Relaxed structures: I4/mmm In(101) on Fm-3m CoSi2(111)

9 cells of In(101) on 7 of CoSi2(111), with [1-1-1] along [2-31]; the film is strained by +0.1% and −0.5% in the plane and +0.5% along its normal. The learned potential PET-MAD placed the film on the substrate, for up to three pairs of terminations. DFT then relaxed up to 6 Å on each side of the interface, with the rest of the substrate held and the rest of the film rigid, and the same atoms of each slab alone.

The interface (Co28In45Si56), relaxed in r2SCAN+rVV10:
129
Lattice="-1.8766 9.7513 0 -7.5065 -6.5009 0 0 0 38.4" pbc="T T F"
Si -7.512 -4.333 7.24
Si -5.635 -1.082 7.24
Si -1.882 -1.083 7.24
Si -7.512 2.168 7.24
Si -3.759 2.168 7.24
Si -5.635 5.418 7.24
Si -1.882 5.418 7.24
Co -5.634 -3.252 7.858
Co -7.511 -0.002 7.858
Co -3.757 -0.002 7.858
Co -0.004 -0.002 7.858
Co -5.634 3.248 7.858
Co -1.881 3.248 7.858
Co -3.757 6.499 7.858
Si -7.51 -2.167 8.634
Si -3.757 -2.167 8.634
Si -5.634 1.083 8.634
Si -1.881 1.083 8.634
Si -7.51 4.333 8.634
Si -3.757 4.333 8.634
Si -1.881 7.584 8.634
Si -5.633 -3.249 10.158
Si -7.509 0.002 10.158
Si -3.756 0.001 10.158
Si -0.003 0.001 10.158
Si -5.633 3.252 10.158
Si -1.879 3.252 10.158
Si -3.756 6.502 10.158
Co -7.513 -2.167 10.931
Co -3.76 -2.167 10.931
Co -5.637 1.084 10.931
Co -1.883 1.084 10.931
Co -7.513 4.334 10.931
Co -3.76 4.334 10.931
Co -1.883 7.585 10.931
Si -7.51 -4.333 11.698
Si -5.633 -1.083 11.698
Si -1.88 -1.083 11.698
Si -7.51 2.168 11.698
Si -3.757 2.168 11.698
Si -5.633 5.418 11.698
Si -1.88 5.418 11.698
Si -7.507 -2.166 13.23
Si -3.749 -2.165 13.228
Si -5.63 1.089 13.229
Si -1.877 1.085 13.23
Si -7.506 4.338 13.228
Si -3.752 4.339 13.233
Si -1.874 7.584 13.229
Co -7.509 -4.332 13.994
Co -5.629 -1.077 13.986
Co -1.871 -1.081 13.993
Co -7.507 2.174 14
Co -3.754 2.176 13.995
Co -5.626 5.422 13.997
Co -1.875 5.42 14.001
Si -5.632 -3.241 14.742
Si -3.752 0.009 14.743
Si -7.506 0.011 14.755
Si -0.002 0.008 14.761
Si -5.631 3.262 14.761
Si -1.879 3.258 14.762
Si -3.752 6.509 14.762
Si -5.621 -1.075 16.243
Si -7.503 -4.337 16.257
Si -1.859 -1.084 16.257
Si -7.497 2.179 16.265
Si -3.747 2.176 16.265
Si -5.616 5.422 16.264
Si -1.869 5.421 16.271
Co -5.626 -3.247 17.043
Co -3.74 0.002 17.044
Co -7.499 0.007 17.074
Co -1.874 3.249 17.088
Co -9.374 3.254 17.089
Co -5.617 3.26 17.088
Co -3.739 6.499 17.09
Si -7.494 -2.172 17.657
Si -3.748 -2.17 17.663
Si -5.62 1.084 17.671
Si -1.888 1.071 17.674
Si -3.73 4.342 17.701
Si -7.498 4.351 17.698
Si -1.855 7.577 17.693
In -5.617 -3.213 19.665
In -7.328 -0.27 19.736
In -4.163 -0.236 19.686
In -1.56 3.125 19.731
In -9.305 3.258 19.724
In -5.716 3.26 19.684
In -3.749 7.029 19.736
In -3.625 4.58 21.256
In -2.222 0.472 21.629
In -7.381 1.898 21.716
In -6.093 -3.459 22.452
In -2.673 6.994 23.127
In -7.339 -0.827 23.238
In -1.81 3.175 23.192
In -7.276 -6.075 23.337
In -3.721 -1.848 23.26
In -4.787 1.256 23.302
In -5.674 4.388 23.336
In -6.022 -2.393 25.883
In -3.52 -0.225 25.883
In -6.648 0.858 25.883
In -1.018 1.942 25.883
In -4.145 3.025 25.883
In -7.273 4.108 25.883
In -1.643 5.192 25.883
In -4.771 6.275 25.883
In -2.269 8.442 25.883
In -7.287 -5.995 28.527
In -4.784 -3.828 28.527
In -7.912 -2.744 28.527
In -2.282 -1.661 28.527
In -5.41 -0.577 28.527
In -8.538 0.506 28.527
In -2.908 1.59 28.527
In -6.035 2.673 28.527
In -3.533 4.84 28.527
In -6.67 -4.171 31.239
In -4.167 -2.005 31.239
In -7.295 -0.921 31.239
In -1.665 0.163 31.239
In -4.793 1.246 31.239
In -7.921 2.329 31.239
In -2.291 3.413 31.239
In -5.418 4.496 31.239
In -2.916 6.663 31.239

The strained slab of I4/mmm In(101) alone (In45), relaxed in r2SCAN+rVV10:
45
Lattice="-1.8766 9.7513 0 -7.5065 -6.5009 0 0 0 24" pbc="T T F"
In -8.035 -3.184 6.685
In -5.532 -1.017 6.686
In -8.651 0.074 6.688
In -3.033 1.153 6.685
In -6.152 2.243 6.688
In -9.281 3.324 6.688
In -3.648 4.411 6.688
In -6.778 5.491 6.685
In -4.275 7.659 6.686
In -6.673 -4.314 9.383
In -4.171 -2.146 9.383
In -7.299 -1.064 9.384
In -1.671 0.022 9.383
In -4.798 1.105 9.384
In -7.925 2.188 9.385
In -2.295 3.271 9.384
In -5.422 4.356 9.384
In -2.92 6.523 9.384
In -6.091 -2.618 11.988
In -3.588 -0.451 11.988
In -6.716 0.633 11.988
In -1.086 1.716 11.988
In -4.214 2.8 11.988
In -7.342 3.883 11.988
In -1.712 4.967 11.988
In -4.839 6.05 11.988
In -2.337 8.217 11.988
In -7.355 -6.22 14.632
In -4.853 -4.053 14.632
In -7.981 -2.969 14.632
In -2.351 -1.886 14.632
In -5.478 -0.802 14.632
In -8.606 0.281 14.632
In -2.976 1.365 14.632
In -6.104 2.448 14.632
In -3.602 4.615 14.632
In -6.738 -4.396 17.344
In -4.236 -2.23 17.344
In -7.364 -1.146 17.344
In -1.734 -0.063 17.344
In -4.861 1.021 17.344
In -7.989 2.104 17.344
In -2.359 3.188 17.344
In -5.487 4.271 17.344
In -2.985 6.438 17.344
